Relaxed structures from a DFT study of these cases:
- a Si dangling bond (backed by two Si and one O) with P in place of the Si near the interface of HfO2 on Si(001)
- a Si dangling bond (backed by two Si and one O) near the interface of HfO2 on Si(001)

They can include metastable forms and reference structures, such as a clean host or a free molecule. Learned potentials proposed many of the starting structures, and made any amorphous part.

A periodic cell (H3Hf39O90PSi103, charge +1, net moment 1 μB), relaxed in HSE06:
236
Lattice="10.8885 0 0 0 10.8885 0 -0.3885 -0.5417 31.6355" pbc="T T T"
O 6.54 9.633 0.095
O 1.214 4.181 0.338
O 1.408 9.343 0.304
Si 7.659 8.421 0.421
Si 0.179 10.495 0.453
Si 5.457 10.804 0.506
Si 2.422 3.095 0.567
Si 10.878 5.211 0.645
Si 5.867 4.98 0.729
Si 7.489 3.203 0.786
P 2.418 8.294 0.906
Si 1.246 1.348 1.704
Si 9.349 9.496 1.735
Si 4.013 4.116 1.936
Si 6.715 6.812 1.903
Si 6.597 1.387 1.956
Si 9.331 4.07 1.973
Si 1.156 6.776 2.018
Si 3.973 9.578 1.95
Si 8.063 0.007 3.172
Si 2.536 0.066 3.23
Si 10.742 2.632 3.178
Si 5.243 2.703 3.335
Si 2.64 5.463 3.285
Si 8.06 5.505 3.323
Si 5.304 8.126 3.253
Si 10.642 8.206 3.253
Si 1.214 4.047 4.541
Si 6.686 9.539 4.548
Si 9.39 1.332 4.589
Si 6.651 4.1 4.614
Si 1.179 9.55 4.57
Si 3.904 1.349 4.663
Si 3.934 6.829 4.657
Si 9.401 6.818 4.683
Si 5.31 -0.025 5.941
Si 8.021 2.712 5.934
Si 10.779 5.417 5.948
Si 10.72 -0.009 5.968
Si 2.539 2.726 5.973
Si 5.29 5.442 5.985
Si 2.539 8.187 5.952
Si 8.004 8.193 5.965
Si 6.657 1.349 7.307
Si 1.187 1.358 7.314
Si 3.92 4.076 7.334
Si 9.388 4.07 7.286
Si 1.218 6.791 7.326
Si 6.654 6.817 7.312
Si 3.93 9.52 7.295
Si 9.364 9.524 7.338
Si 2.568 -0.004 8.633
Si 8.03 5.444 8.626
Si 7.999 -0.009 8.692
Si 5.288 2.7 8.671
Si 10.724 2.72 8.664
Si 2.569 5.435 8.701
Si 10.721 8.143 8.675
Si 5.271 8.154 8.659
Si 3.9 1.336 10.019
Si 9.373 1.367 10.023
Si 1.19 4.06 10.046
Si 6.672 4.097 9.98
Si 3.947 6.792 10.046
Si 9.365 6.769 10.033
Si 1.223 9.518 9.992
Si 6.61 9.507 10.033
Si -0.123 0.003 11.338
Si 8.025 2.763 11.347
Si 5.232 -0.025 11.387
Si 2.549 2.686 11.396
Si 5.314 5.407 11.377
Si 10.728 5.42 11.41
Si 7.95 8.098 11.362
Si 2.569 8.164 11.365
Si 6.586 1.44 12.622
Si 9.358 9.504 12.579
Si 3.943 4.041 12.718
Si 1.248 6.78 12.722
Si 1.198 1.332 12.79
Si 9.37 4.068 12.793
Si 6.629 6.737 12.804
Si 3.885 9.495 12.788
Si 7.988 0.05 13.796
Si 10.689 8.154 13.945
Si 5.272 2.702 14.123
Si 2.649 5.418 14.083
Si 5.218 8.087 14.132
Si 2.542 -0.025 14.185
Si -0.125 2.731 14.161
Si 7.997 5.375 14.197
Si 6.678 9.599 15.136
Si 9.24 1.322 15.286
Si 9.468 6.774 15.395
Si 1.118 9.42 15.414
Si 3.962 1.31 15.548
Si 1.313 4.097 15.499
Si 6.594 4.027 15.591
Si 3.922 6.722 15.62
Si 8.106 8.346 16.414
Si 10.32 10.597 16.539
Si 1.981 7.614 16.632
Si 5.545 -0.012 16.732
Si 0.334 5.867 16.694
Si 7.676 2.291 16.761
Si 2.909 2.966 16.875
Si 5.14 5.203 17.086
O 9.172 9.487 17.179
O 6.631 1.11 17.297
O 6.97 7.665 17.31
O 4.026 4.021 17.546
O 4.99 9.904 17.948
O 10.582 0.418 18.001
H 8.374 2.828 17.953
H 2.172 8.042 18.034
O -0.032 5.412 18.197
O 2.35 2.32 18.268
O 5.731 5.755 18.51
Hf 5.968 7.996 19.019
Hf 9.22 10.221 19.284
Hf 0.988 1.387 19.435
O 7.714 8.968 19.399
O 1.663 10.288 19.52
O 3.899 7.884 19.559
Hf 3.666 9.99 19.689
O 10.568 2.828 19.77
O 8.569 6.14 19.839
O 8.073 0.877 19.872
O 4.311 1.052 19.941
Hf 10.102 4.847 19.937
O 5.955 3.001 20.024
Hf 3.927 3.161 20.189
O 10.104 8.738 20.284
Hf 6.816 4.948 20.428
O 2.469 4.552 20.475
O 8.492 3.764 20.619
O 5.477 9.719 20.602
O 6.509 7.119 20.728
O 10.479 0.37 20.758
Hf 6.233 0.889 20.759
O 2.075 1.967 21.046
O 4.801 5.048 21.034
Hf 3.322 6.603 21.113
Hf 8.377 7.836 21.152
Hf 9.198 2.003 21.349
O 0.325 5.261 21.522
Hf 0.839 9.564 21.451
O 1.501 7.632 21.562
O 2.925 10.068 21.615
O 7.601 9.878 21.884
O 7.305 1.927 22.164
O 4.031 2.871 22.224
Hf 1.641 3.794 22.261
O 4.401 7.658 22.303
O 9.12 6.338 22.407
O -0.24 2.803 22.544
O 6.884 4.934 22.476
O 5.238 0.461 22.631
Hf 3.194 0.866 22.71
Hf 5.687 9.09 22.724
O 10.158 8.717 22.823
O 3.024 5.423 22.914
Hf 0.139 6.75 22.977
Hf 5.005 4.513 23.201
O 7.402 7.95 23.24
O 1.048 -0.286 23.263
O 9.206 0.751 23.391
O 2.02 2.233 23.653
Hf 8.603 9.739 23.698
O 0.848 5.027 24.037
Hf 7.816 5.996 24
Hf 0.194 1.458 24.066
Hf 6.773 1.481 24.069
O 1.614 7.707 24.333
O 5.985 3.238 24.384
O 6.652 10.348 24.43
O 3.296 -0.268 24.466
O 5.712 5.976 24.499
O 4.963 8.564 24.732
O 9.916 6.635 24.825
Hf 2.599 5.967 24.917
O 3.653 4.22 25.066
O 8.531 4.403 25.198
Hf 1.649 9.571 25.209
O 0.229 2.832 25.526
O 5.115 1.333 25.572
Hf 10.495 4.775 25.741
O 8.854 9.592 25.691
O 0.721 0.382 25.781
O 7.976 1.498 25.756
O 7.632 7.012 25.845
Hf 4.808 10.261 25.84
Hf 5.654 7.232 26.082
Hf 4.359 2.979 26.388
O 1.393 5.606 26.515
O 3.636 6.793 26.477
Hf 9.396 7.749 26.544
O 0.342 8.691 26.726
O 3.07 9.44 26.729
Hf 7.78 3.279 26.831
O 5.914 4.165 26.894
O 6.216 9.175 27.031
Hf 8.017 -0.132 27.288
Hf 0.473 1.806 27.34
O 2.492 2.673 27.337
O 9.761 3.365 27.342
O 9.896 5.97 27.495
O 4.493 0.306 27.919
O 9.827 0.464 27.87
O 7.12 1.702 28.018
Hf 2.276 6.6 28.074
O 6.064 6.726 28.121
O 8.898 8.873 28.201
O 1.436 0.178 28.527
O 7.811 4.33 28.724
O 3.643 5.269 28.691
Hf -0.069 9.68 28.652
Hf 3.109 9.88 28.684
O 4.714 2.935 28.766
Hf 5.826 4.869 28.871
Hf 10.06 4.6 29
O 1.665 8.4 28.974
O 0.51 2.947 29.08
Hf 6.4 8.484 29.142
O 6.959 -0.447 29.154
Hf 2.485 3.59 29.153
O 1.176 5.325 29.18
Hf 5.636 1.148 29.251
O 4.454 8.582 29.366
O 7.488 7.421 30.529
O 10.314 10.131 30.543
O 4.602 0.143 30.782
O 2.749 2.437 30.762
O 5.392 4.839 30.806
O 9.783 5.109 30.914
H 7.341 2.287 30.966

A periodic cell (H3Hf39O90PSi103, charge +2), relaxed in HSE06:
236
Lattice="10.8885 0 0 0 10.8885 0 -0.3885 -0.5417 31.6355" pbc="T T T"
O 6.457 9.584 0.032
O 1.362 9.334 0.24
O 1.181 4.174 0.348
Si 7.617 8.413 0.41
Si 0.178 10.471 0.43
Si 5.316 10.713 0.448
Si 2.398 3.102 0.563
P 2.451 8.184 0.607
Si 5.831 4.985 0.733
Si -0.003 5.256 0.661
Si 7.443 3.199 0.766
Si 1.219 1.339 1.685
Si 9.313 9.505 1.706
Si 6.502 1.356 1.861
Si 3.973 4.132 1.94
Si 9.299 4.081 1.934
Si 6.677 6.815 1.907
Si 3.833 9.481 1.881
Si 1.183 6.856 1.959
Si 7.993 0.012 3.113
Si 10.705 2.635 3.139
Si 2.514 0.043 3.188
Si 5.243 8.142 3.218
Si 10.611 8.195 3.208
Si 5.203 2.688 3.298
Si 2.579 5.487 3.259
Si 8.029 5.499 3.306
Si 9.34 1.329 4.532
Si 1.177 4.047 4.503
Si 1.137 9.547 4.526
Si 6.641 9.537 4.505
Si 3.86 1.333 4.62
Si 6.619 4.083 4.578
Si 3.901 6.824 4.626
Si 9.376 6.826 4.646
Si 5.272 -0.023 5.914
Si 10.673 -0.008 5.929
Si 2.503 2.726 5.936
Si 7.989 2.709 5.909
Si 10.744 5.419 5.921
Si 2.498 8.191 5.922
Si 7.964 8.194 5.929
Si 5.254 5.437 5.955
Si 6.63 1.34 7.272
Si 1.155 1.351 7.268
Si 3.888 4.065 7.293
Si 9.364 4.064 7.252
Si 1.192 6.784 7.29
Si 6.628 6.811 7.272
Si 3.901 9.512 7.259
Si 9.333 9.517 7.298
Si 2.534 -0.007 8.609
Si 5.259 2.7 8.647
Si 10.699 2.718 8.642
Si 8.002 5.442 8.604
Si 5.242 8.149 8.635
Si 7.97 -0.01 8.673
Si 2.542 5.431 8.68
Si 10.693 8.142 8.652
Si 6.647 4.089 9.948
Si 3.878 1.329 9.983
Si 9.356 1.358 9.991
Si 1.174 4.05 10.015
Si 3.927 6.782 10.012
Si 9.348 6.761 10.002
Si 1.199 9.51 9.962
Si 6.591 9.496 10.001
Si 10.743 -0.001 11.329
Si 8.004 2.761 11.333
Si 2.547 8.157 11.348
Si 5.211 -0.03 11.374
Si 2.531 2.679 11.389
Si 5.294 5.405 11.366
Si 10.707 5.417 11.4
Si 7.932 8.097 11.354
Si 6.572 1.431 12.595
Si 9.351 9.489 12.566
Si 3.932 4.033 12.693
Si 1.238 6.768 12.698
Si 1.183 1.322 12.771
Si 9.353 4.062 12.771
Si 6.619 6.731 12.783
Si 3.866 9.486 12.761
Si 7.98 0.046 13.813
Si 10.681 8.148 13.955
Si 5.27 2.702 14.122
Si 2.637 5.413 14.084
Si 5.201 8.083 14.127
Si 2.526 -0.036 14.181
Si -0.145 2.724 14.152
Si 7.98 5.374 14.199
Si 6.646 9.602 15.12
Si 9.231 1.327 15.293
Si 9.45 6.771 15.387
Si 1.106 9.417 15.419
Si 3.951 1.31 15.507
Si 1.284 4.096 15.471
Si 6.582 4.032 15.586
Si 3.91 6.723 15.61
Si 8.082 8.357 16.446
Si 1.978 7.618 16.645
Si 10.308 10.599 16.565
Si 5.53 -0.006 16.749
Si 0.321 5.868 16.718
Si 7.67 2.303 16.777
Si 2.885 2.96 16.863
Si 5.122 5.208 17.098
O 9.151 9.489 17.169
O 6.616 1.12 17.273
O 6.935 7.668 17.303
O 3.999 4.023 17.484
O 4.969 9.914 17.934
O 10.576 0.402 18.02
H 8.359 2.836 17.973
H 2.199 8.039 18.044
O 2.299 2.278 18.202
O -0.031 5.395 18.206
O 5.702 5.754 18.511
Hf 5.972 7.986 19.071
Hf 9.228 10.222 19.328
O 7.735 8.948 19.392
Hf 1.005 1.392 19.473
O 1.675 10.291 19.534
O 3.909 7.891 19.575
Hf 3.677 10.002 19.722
O 10.575 2.825 19.779
O 8.085 0.886 19.887
O 4.348 1.059 19.941
O 8.583 6.12 19.851
Hf 10.119 4.838 19.982
O 5.994 3.007 20.052
Hf 3.973 3.163 20.292
O 10.12 8.735 20.309
O 2.507 4.553 20.503
Hf 6.851 4.931 20.493
O 5.51 9.707 20.596
O 8.527 3.761 20.69
O 6.532 7.098 20.746
O 10.494 0.368 20.776
Hf 6.256 0.871 20.796
O 2.111 1.979 21.059
O 4.835 5.045 21.087
Hf 3.344 6.609 21.156
Hf 8.398 7.836 21.182
Hf 9.218 1.988 21.404
O 0.358 5.271 21.545
Hf 0.861 9.567 21.485
O 1.531 7.638 21.584
O 2.95 10.064 21.631
O 7.644 9.875 21.875
O 7.317 1.909 22.207
O 4.071 2.861 22.285
Hf 1.663 3.811 22.305
O 4.433 7.67 22.327
O 9.152 6.345 22.421
O 6.919 4.918 22.526
O 5.242 0.432 22.646
O -0.21 2.815 22.56
Hf 3.194 0.842 22.77
Hf 5.717 9.1 22.77
O 3.048 5.439 22.944
O 10.203 8.731 22.85
Hf 0.171 6.763 23.01
O 7.438 7.957 23.244
O 1.098 -0.241 23.26
Hf 5.027 4.533 23.26
O 9.256 0.756 23.392
O 2.045 2.254 23.68
Hf 8.634 9.752 23.723
Hf 7.863 6.004 24.037
Hf 0.222 1.476 24.102
Hf 6.78 1.481 24.123
O 0.879 5.041 24.067
O 5.969 3.236 24.448
O 1.639 7.73 24.355
O 6.706 10.348 24.42
O 3.312 -0.269 24.508
O 5.761 5.992 24.527
O 9.947 6.646 24.846
O 4.998 8.587 24.761
Hf 2.624 6.001 24.964
O 3.682 4.257 25.094
O 8.567 4.414 25.236
Hf 1.669 9.573 25.284
O 5.139 1.312 25.604
O 0.27 2.854 25.555
O 8.892 9.609 25.71
O 0.741 0.396 25.8
O 8.006 1.508 25.772
Hf 10.537 4.797 25.782
O 7.674 7.045 25.849
Hf 4.791 10.258 25.913
Hf 5.699 7.248 26.109
Hf 4.413 2.998 26.391
O 3.679 6.835 26.495
O 1.431 5.665 26.559
Hf 9.431 7.765 26.579
O 0.368 8.707 26.753
O 3.068 9.483 26.798
Hf 7.83 3.281 26.874
O 5.965 4.167 26.922
O 6.249 9.185 27.054
Hf 8.047 -0.142 27.322
O 2.546 2.69 27.347
Hf 0.514 1.822 27.373
O 9.809 3.384 27.373
O 9.919 5.986 27.521
O 9.851 0.491 27.881
O 4.523 0.301 27.953
O 7.128 1.684 28.032
Hf 2.365 6.661 28.135
O 6.147 6.717 28.12
O 8.925 8.898 28.219
O 1.459 0.211 28.56
O 3.709 5.277 28.679
Hf -0.04 9.712 28.691
O 4.761 2.936 28.799
O 7.851 4.311 28.759
Hf 3.143 9.922 28.82
Hf 5.879 4.873 28.895
Hf 10.128 4.626 29.03
O 1.67 8.455 29.018
O 0.567 2.976 29.099
O 6.96 -0.459 29.201
Hf 2.543 3.617 29.159
O 1.239 5.358 29.194
Hf 6.381 8.471 29.162
Hf 5.664 1.147 29.277
O 4.41 8.443 29.255
O 7.476 7.394 30.531
O 10.265 10.198 30.544
O 4.428 -0.028 30.664
O 2.774 2.461 30.782
O 5.378 4.862 30.818
H 7.285 2.315 30.932
O 9.8 5.15 30.921
